Relaxed crystal structures

Na2Au3TlAs2 (R-3m), relaxed in r2SCAN:
{"group": "R-3m", "cell": {"a": 5.774, "c": 19.625}, "sites": [["Na", "6c", 0, 0, 0.4145], ["Au", "9d", 0.5, 0, 0.5], ["Tl", "3a", 0, 0, 0], ["As", "6c", 0, 0, 0.2636]]}

Na3Tl (Pm-3n), relaxed in r2SCAN:
{"group": "Pm-3n", "cell": {"a": 6.187}, "sites": [["Tl", "2a", 0, 0, 0], ["Na", "6c", 0.25, 0, 0.5]]}

Na2Pt3Tl2 (P6/mmm), relaxed in r2SCAN:
{"group": "P6/mmm", "cell": {"a": 5.605, "c": 4.875}, "sites": [["Pt", "3f", 0.5, 0, 0], ["Tl", "2d", "1/3", "2/3", 0.5], ["Na", "2e", 0, 0, 0.2428]]}

Na2Pt6Tl5 (P6/mmm), relaxed in r2SCAN:
{"group": "P6/mmm", "cell": {"a": 5.673, "c": 9.395}, "sites": [["Pt", "3f", 0.5, 0, 0], ["Pt", "3g", 0.5, 0, 0.5], ["Tl", "1a", 0, 0, 0], ["Tl", "4h", "1/3", "2/3", 0.2531], ["Na", "2e", 0, 0, 0.3545]]}

Na2Au3Tl2 (P6/mmm), relaxed in r2SCAN:
{"group": "P6/mmm", "cell": {"a": 5.475, "c": 6.222}, "sites": [["Au", "3f", 0.5, 0, 0], ["Tl", "2d", "1/3", "2/3", 0.5], ["Na", "2e", 0, 0, 0.2405]]}

Li2Au3Tl2 (P6/mmm), relaxed in r2SCAN:
{"group": "P6/mmm", "cell": {"a": 5.423, "c": 5.851}, "sites": [["Au", "3f", 0.5, 0, 0], ["Tl", "2d", "1/3", "2/3", 0.5], ["Li", "2e", 0, 0, 0.2228]]}

Na2Pt9Tl8 (P6/mmm), relaxed in r2SCAN:
{"group": "P6/mmm", "cell": {"a": 9.802, "c": 4.743}, "sites": [["Pt", "6l", 0.1636, 0.3272, 0], ["Pt", "3f", 0.5, 0, 0], ["Tl", "6k", 0.335, 0, 0.5], ["Tl", "2c", "1/3", "2/3", 0], ["Na", "2e", 0, 0, 0.2452]]}

Na4Pt7Tl2 (R-3m), no spin, relaxed in r2SCAN:
{"group": "R-3m", "cell": {"a": 5.494, "c": 27.579}, "sites": [["Pt", "3a", 0, 0, 0], ["Pt", "18h", 0.8341, 0.1659, 0.2547], ["Tl", "6c", 0, 0, 0.1664], ["Na", "6c", 0, 0, 0.3471], ["Na", "6c", 0, 0, 0.447]]}

Na2Rh9Tl2Pb6 (P6/mmm), relaxed in r2SCAN:
{"group": "P6/mmm", "cell": {"a": 5.752, "c": 13.184}, "sites": [["Rh", "3f", 0.5, 0, 0], ["Rh", "6i", 0.5, 0, 0.3333], ["Pb", "4h", "1/3", "2/3", 0.166], ["Pb", "2d", "1/3", "2/3", 0.5], ["Tl", "2e", 0, 0, 0.3435], ["Na", "2e", 0, 0, 0.1034]]}

Na2Rh9Tl2Pb6 (P6/mmm), no spin, relaxed in r2SCAN:
{"group": "P6/mmm", "cell": {"a": 9.947, "c": 4.435}, "sites": [["Rh", "6l", 0.1693, 0.3386, 0], ["Rh", "3f", 0.5, 0, 0], ["Pb", "6k", 0.3329, 0, 0.5], ["Tl", "2c", "1/3", "2/3", 0], ["Na", "2e", 0, 0, 0.2457]]}

Na4Rh9Tl2Pb5 (P6/mmm), no spin, relaxed in r2SCAN:
{"group": "P6/mmm", "cell": {"a": 5.71, "c": 13.491}, "sites": [["Rh", "3f", 0.5, 0, 0], ["Rh", "6i", 0.5, 0, 0.331], ["Pb", "1a", 0, 0, 0], ["Pb", "4h", "1/3", "2/3", 0.1685], ["Tl", "2d", "1/3", "2/3", 0.5], ["Na", "2e", 0, 0, 0.2223], ["Na", "2e", 0, 0, 0.4055]]}

Na2Rh6Tl2Pb3 (P3m1), relaxed in r2SCAN:
{"group": "P3m1", "cell": {"a": 5.738, "c": 8.833}, "sites": [["Rh", "3d", 0.4999, 0.5001, 0], ["Rh", "3d", 0.5005, 0.4995, 0.4969], ["Tl", "1a", 0, 0, -0.0023], ["Pb", "1b", "1/3", "2/3", 0.2495], ["Pb", "1c", "2/3", "1/3", 0.2487], ["Pb", "1b", "1/3", "2/3", 0.7474], ["Tl", "1c", "2/3", "1/3", 0.7486], ["Na", "1a", 0, 0, 0.3478], ["Na", "1a", 0, 0, 0.6505]]}
